Relaxed surfaces of GaInTe2 (R3m)

Miller indices refer to the conventional cell with roughly a = 4.2 Å, c = 26.7 Å. A slab's termination, or an adsorbate's site, needn't be the most stable one. Unless it was free, the lattice is the bulk crystal's, which may come from another functional.

A (0001) slab (2 Ga, 2 In and 4 Te atoms), relaxed in r2SCAN with the first 4 atoms held:
8
Lattice="4.2105 0 0 -2.1052 3.6464 0 0 0 28.635" pbc="T T F"
In 2.105 1.215 10.999
Te 0 0 12.436
Te 0 2.431 16.199
Ga 0 0 17.41
Te 0 0 7.172
Ga 2.105 1.215 8.382
In 0 0 20.027
Te 0 2.431 21.461

A (11-20) slab (7 Ga, 7 In and 14 Te atoms), relaxed in r2SCAN:
28
Lattice="7.2927 0 0 2.4309 9.0288 0 0 0 26.9714" pbc="T T F"
Te 2.536 3.94 6.74
Te 4.841 7.632 7.328
In 7.688 2.575 7.615
Ga 2.798 8.985 7.911
In 3.578 2.679 9.048
Ga 3.546 0.047 9.243
Te 5.996 4.169 9.165
Te 8.351 7.747 9.425
In 7.201 2.727 11.346
Te 2.39 4.088 11.274
Ga 7.204 0.09 11.421
Te 4.786 7.954 11.423
Ga 3.556 0.142 13.486
In 3.569 2.753 13.486
Te 6.029 4.171 13.486
Te 8.41 7.916 13.486
Te 4.786 7.954 15.548
Ga 7.204 0.09 15.55
In 7.201 2.727 15.625
Te 2.39 4.088 15.697
Te 8.351 7.747 17.546
Ga 3.546 0.047 17.729
Te 5.996 4.169 17.806
In 3.578 2.679 17.923
Ga 2.798 8.985 19.061
In 7.688 2.575 19.357
Te 4.841 7.632 19.643
Te 2.536 3.94 20.232

A (01-18) slab (6 Ga, 6 In and 12 Te atoms), relaxed in r2SCAN with the first 10 atoms held:
24
Lattice="4.2105 0 0 0 13.2691 0 0 0 28.6257" pbc="T T F"
Te 0 12.485 11.531
In 0 9.726 12.132
Te 0 3.558 12.634
Ga 2.105 5.272 12.695
Te 2.105 9.813 14.012
In 2.105 7.054 14.613
Te 2.105 0.885 15.116
Ga 0 2.6 15.176
Te 0 7.141 16.493
In 0 4.382 17.095
In 0 12.931 6.796
Te 0 8.732 7.705
Te 2.105 1.466 7.981
Ga 2.105 10.386 8.091
In 2.105 12.539 9.671
Te 2.105 6.166 10.156
Ga 0 7.851 10.283
Ga 2.105 13.228 17.624
Te 0 11.577 17.757
Te 2.105 4.42 19.012
In 2.105 1.643 19.597
Ga 0 11.706 20.484
Te 2.105 10.437 21.336
Te 0 0.994 21.354

A (01-15) slab (5 Ga, 5 In and 10 Te atoms), relaxed in r2SCAN with the first 8 atoms held:
20
Lattice="4.2105 0 0 2.1052 10.8836 0 0 0 28.3349" pbc="T T F"
Ga 2.105 6.835 11.758
Te 4.21 0.673 12.006
Te 4.21 5.152 12.09
In 2.105 9.007 13.22
Ga 4.21 4.799 14.783
Te 4.21 9.52 15.031
Te 2.105 3.116 15.115
In 4.21 6.971 16.245
In 4.21 0.107 7.29
Te 2.105 2.118 8.072
Te 2.105 7.062 9.059
Ga 4.21 8.761 9.087
In 2.105 0.314 10.181
Ga 2.105 2.804 17.776
Te 2.105 7.471 18.093
Te 4.21 1.231 18.287
In 2.105 4.899 19.306
Ga 4.21 1.989 20.914
Te 4.21 4.681 21.163
Te 2.105 0.956 22.036
